Relaxed surfaces of MnPdO4 (Cmmm)

Miller indices refer to the conventional cell with roughly a = 6.4 Å, b = 6.3 Å, c = 3.0 Å. A slab's termination, or an adsorbate's site, needn't be the most stable one. Unless it was free, the lattice is the bulk crystal's, which may come from another functional.

A (100) slab (8 Mn, 32 O and 8 Pd atoms), relaxed in r2SCAN with the first 20 atoms held:
48
Lattice="5.9802 0 0 0 6.282 0 0 0 26.3067" pbc="T T F"
Mn 0 0 11.576
Mn 2.99 0 11.576
O 1.495 1.163 11.576
O 4.485 1.163 11.576
Pd 1.495 3.141 11.576
Pd 4.485 3.141 11.576
O 1.495 5.119 11.576
O 4.485 5.119 11.576
O 0 3.141 12.855
O 2.99 3.141 12.855
O 0 0 13.451
O 2.99 0 13.451
Pd 1.495 0 14.731
Pd 4.485 0 14.731
O 1.495 1.978 14.731
O 4.485 1.978 14.731
Mn 0 3.141 14.731
Mn 2.99 3.141 14.731
O 1.495 4.304 14.731
O 4.485 4.304 14.731
O 0 0 7.128
O 2.99 0 7.128
O 1.495 1.992 8.238
O 4.485 1.992 8.238
O 1.495 4.29 8.238
O 4.485 4.29 8.238
Pd 1.495 0 8.379
Pd 4.485 0 8.379
Mn 0 3.141 8.471
Mn 2.99 3.141 8.471
O 0 0 9.688
O 2.99 0 9.688
O 0 3.141 10.274
O 2.99 3.141 10.274
O 0 0 16.033
O 2.99 0 16.033
O 0 3.141 16.619
O 2.99 3.141 16.619
Mn 0 0 17.836
Mn 2.99 0 17.836
Pd 1.495 3.141 17.928
Pd 4.485 3.141 17.928
O 1.495 1.149 18.069
O 4.485 1.149 18.069
O 1.495 5.133 18.069
O 4.485 5.133 18.069
O 0 3.141 19.179
O 2.99 3.141 19.179

A (310) slab (12 Mn, 48 O and 12 Pd atoms), relaxed in r2SCAN with the first 32 atoms held:
72
Lattice="5.9802 0 0 0 9.9373 0 0 0 26.8346" pbc="T T F"
O 0 6.552 11.13
O 2.99 6.552 11.13
Mn 0 0 11.346
Mn 2.99 0 11.346
O 0 3.385 11.562
O 2.99 3.385 11.562
O 1.495 8.835 11.715
O 4.485 8.835 11.715
Pd 1.495 6.959 12.343
Pd 4.485 6.959 12.343
O 1.495 5.083 12.972
O 4.485 5.083 12.972
O 0 0.596 13.125
O 2.99 0.596 13.125
Mn 0 3.98 13.341
Mn 2.99 3.98 13.341
O 0 7.365 13.557
O 2.99 7.365 13.557
O 1.495 2.878 13.71
O 4.485 2.878 13.71
Pd 1.495 1.002 14.338
Pd 4.485 1.002 14.338
O 1.495 9.064 14.966
O 4.485 9.064 14.966
O 0 4.576 15.119
O 2.99 4.576 15.119
Mn 0 7.961 15.336
Mn 2.99 7.961 15.336
O 0 1.409 15.552
O 2.99 1.409 15.552
O 1.495 6.858 15.705
O 4.485 6.858 15.705
O 0 8.927 7.129
O 2.99 8.927 7.129
Pd 1.495 8.991 8.354
Pd 4.485 8.991 8.354
O 1.495 6.95 8.808
O 4.485 6.95 8.808
O 0 2.514 9.159
O 2.99 2.514 9.159
Mn 0 5.934 9.412
Mn 2.99 5.934 9.412
O 1.495 4.772 9.534
O 4.485 4.772 9.534
O 0 9.437 9.553
O 2.99 9.437 9.553
Pd 1.495 2.947 10.337
Pd 4.485 2.947 10.337
O 1.495 1.108 11.039
O 4.485 1.108 11.039
Pd 1.495 4.99 16.333
Pd 4.485 4.99 16.333
O 1.495 3.179 17.133
O 4.485 3.179 17.133
O 0 8.566 17.132
O 2.99 8.566 17.132
Mn 0 1.99 17.271
Mn 2.99 1.99 17.271
O 0 5.561 17.5
O 2.99 5.561 17.5
O 1.495 0.989 17.847
O 4.485 0.989 17.847
Pd 1.495 8.967 18.376
Pd 4.485 8.967 18.376
Mn 0 5.914 19.247
Mn 2.99 5.914 19.247
O 1.495 7.155 19.162
O 4.485 7.155 19.162
O 0 9.387 19.553
O 2.99 9.387 19.553
O 1.495 4.968 19.72
O 4.485 4.968 19.72

A (010) slab (8 Mn, 32 O and 8 Pd atoms), relaxed in r2SCAN with the first 20 atoms held:
48
Lattice="5.9802 0 0 0 6.3113 0 0 0 26.0284" pbc="T T F"
Pd 1.495 0 11.444
Pd 4.485 0 11.444
O 0 1.28 11.444
O 2.99 1.28 11.444
Mn 0 3.156 11.444
Mn 2.99 3.156 11.444
O 0 5.031 11.444
O 2.99 5.031 11.444
O 1.495 3.156 12.606
O 4.485 3.156 12.606
O 1.495 0 13.422
O 4.485 0 13.422
Mn 0 0 14.585
Mn 2.99 0 14.585
O 0 1.876 14.585
O 2.99 1.876 14.585
Pd 1.495 3.156 14.585
Pd 4.485 3.156 14.585
O 0 4.436 14.585
O 2.99 4.436 14.585
O 1.495 0 7.184
O 4.485 0 7.184
O 0 1.901 8.083
O 2.99 1.901 8.083
O 0 4.41 8.083
O 2.99 4.41 8.083
Mn 0 0 8.246
Mn 2.99 0 8.246
Pd 1.495 3.156 8.306
Pd 4.485 3.156 8.306
O 1.495 0 9.484
O 4.485 0 9.484
O 1.495 3.156 10.275
O 4.485 3.156 10.275
O 1.495 0 15.753
O 4.485 0 15.753
O 1.495 3.156 16.545
O 4.485 3.156 16.545
Pd 1.495 0 17.723
Pd 4.485 0 17.723
Mn 0 3.156 17.782
Mn 2.99 3.156 17.782
O 0 1.255 17.945
O 2.99 1.255 17.945
O 0 5.057 17.945
O 2.99 5.057 17.945
O 1.495 3.156 18.845
O 4.485 3.156 18.845

A (110) slab (6 Mn, 24 O and 6 Pd atoms), relaxed in r2SCAN with the first 12 atoms held:
36
Lattice="4.4524 0 0 0 5.9802 0 0 0 27.1378" pbc="T T F"
O 3.591 1.495 11.592
O 3.591 4.485 11.592
Mn 4.411 0 12.416
Mn 4.411 2.99 12.416
O 0.779 1.495 13.241
O 0.779 4.485 13.241
O 3.081 0 13.74
O 3.081 2.99 13.74
Pd 2.174 1.495 14.643
Pd 2.174 4.485 14.643
O 1.267 0 15.545
O 1.267 2.99 15.545
O 3.729 1.495 7.128
O 3.729 4.485 7.128
Mn 4.347 0 7.978
Mn 4.347 2.99 7.978
O 0.996 1.495 8.593
O 0.996 4.485 8.593
O 3.253 0 9.379
O 3.253 2.99 9.379
Pd 2.197 1.495 10.148
Pd 2.197 4.485 10.148
O 1.21 0 10.976
O 1.21 2.99 10.976
O 3.529 1.495 16.103
O 3.529 4.485 16.103
Mn 4.393 0 16.88
Mn 4.393 2.99 16.88
O 0.832 1.495 17.641
O 0.832 4.485 17.641
O 3.255 0 18.365
O 3.255 2.99 18.365
Pd 2.218 1.495 19.123
Pd 2.218 4.485 19.123
O 1.505 0 20.125
O 1.505 2.99 20.125
